Relaxed crystal structures

Li2TiN2 (P-3m1), relaxed in r2SCAN:
{"group": "P-3m1", "cell": {"a": 3.065, "c": 5.372}, "sites": [["Li", "2d", "1/3", "2/3", 0.3702], ["Ti", "1a", 0, 0, 0], ["N", "2d", "1/3", "2/3", 0.788]]}

Ca4TiN4 (P-1), relaxed in r2SCAN:
{"group": "P-1", "cell": {"a": 5.972, "b": 6.009, "c": 8.957, "alpha": 71.69, "beta": 79.55, "gamma": 67.97}, "sites": [["Ca", "2i", 0.2287, 0.4204, 0.3231], ["Ca", "2i", 0.2358, 0.9543, 0.1063], ["Ca", "2i", 0.2611, 0.7703, 0.5189], ["Ca", "2i", 0.2706, 0.5191, 0.9274], ["Ti", "2i", 0.284, 0.1523, 0.7435], ["N", "2i", 0.0294, 0.2916, 0.8898], ["N", "2i", 0.1186, 0.1674, 0.5718], ["N", "2i", 0.482, 0.3649, 0.696], ["N", "2i", 0.487, 0.824, 0.8639]]}

Sr4TiN4 (P-1), relaxed in r2SCAN:
{"group": "P-1", "cell": {"a": 6.306, "b": 6.431, "c": 9.255, "alpha": 72.45, "beta": 80.3, "gamma": 67.82}, "sites": [["Sr", "2i", 0.2185, 0.4331, 0.3379], ["Sr", "2i", 0.2258, 0.9601, 0.1173], ["Sr", "2i", 0.2686, 0.7787, 0.5297], ["Sr", "2i", 0.2758, 0.5091, 0.9321], ["Ti", "2i", 0.2747, 0.1539, 0.7448], ["N", "2i", 0.0372, 0.2905, 0.8876], ["N", "2i", 0.0956, 0.1785, 0.583], ["N", "2i", 0.4645, 0.3494, 0.6913], ["N", "2i", 0.4684, 0.8365, 0.8507]]}

Ba5Ti2N6 (P-1), relaxed in r2SCAN:
{"group": "P-1", "cell": {"a": 6.546, "b": 9.455, "c": 9.835, "alpha": 106.36, "beta": 101.71, "gamma": 108.93}, "sites": [["Ba", "2i", 0.0369, 0.224, 0.047], ["Ba", "2i", 0.1588, 0.3626, 0.446], ["Ba", "2i", 0.1934, 0.4834, 0.8593], ["Ba", "2i", 0.2071, 0.9464, 0.3973], ["Ba", "2i", 0.4248, 0.0906, 0.8753], ["Ti", "2i", 0.4452, 0.6529, 0.3081], ["Ti", "2i", 0.469, 0.7426, 0.7081], ["N", "2i", 0.2331, 0.7453, 0.795], ["N", "2i", 0.2432, 0.6623, 0.1491], ["N", "2i", 0.2548, 0.1986, 0.6659], ["N", "2i", 0.2632, 0.0665, 0.1767], ["N", "2i", 0.3746, 0.7175, 0.4964], ["N", "2i", 0.4557, 0.4369, 0.2734]]}

Sr5Ti2N6 (P-1), relaxed in r2SCAN:
{"group": "P-1", "cell": {"a": 6.194, "b": 9.221, "c": 9.279, "alpha": 106.29, "beta": 103.01, "gamma": 107.67}, "sites": [["Sr", "2i", 0.0352, 0.2096, 0.0391], ["Sr", "2i", 0.1428, 0.3535, 0.4401], ["Sr", "2i", 0.1873, 0.4923, 0.8555], ["Sr", "2i", 0.1862, 0.9338, 0.3969], ["Sr", "2i", 0.4422, 0.0901, 0.871], ["Ti", "2i", 0.4225, 0.6497, 0.3034], ["Ti", "2i", 0.4582, 0.7422, 0.7045], ["N", "2i", 0.2398, 0.7655, 0.8129], ["N", "2i", 0.2208, 0.6714, 0.1361], ["N", "2i", 0.2588, 0.1913, 0.65], ["N", "2i", 0.2565, 0.0637, 0.1929], ["N", "2i", 0.2821, 0.6834, 0.4764], ["N", "2i", 0.4502, 0.4344, 0.2618]]}

SrTiN2 (P4/nmm), relaxed in r2SCAN:
{"group": "P4/nmm", "origin": 2, "cell": {"a": 3.879, "c": 7.706}, "sites": [["Sr", "2c", 0.25, 0.25, 0.3382], ["Ti", "2c", 0.25, 0.25, 0.9133], ["N", "2a", 0.75, 0.25, 0], ["N", "2c", 0.25, 0.25, 0.6765]]}

Ta3N5 (Cmcm), relaxed in r2SCAN:
{"group": "Cmcm", "cell": {"a": 3.873, "b": 10.26, "c": 10.296}, "sites": [["Ta", "4c", 0, 0.1968, 0.25], ["Ta", "8f", 0, 0.1334, 0.56], ["N", "4c", 0, 0.7631, 0.25], ["N", "8f", 0, 0.047, 0.1188], ["N", "8f", 0, 0.3079, 0.0741]]}

NaTaN2 (I-42d), relaxed in r2SCAN:
{"group": "I-42d", "cell": {"a": 5.333, "c": 8.779}, "sites": [["Ta", "4a", 0, 0, 0], ["Na", "4b", 0, 0, 0.5], ["N", "8d", 0.1642, 0.25, 0.125]]}
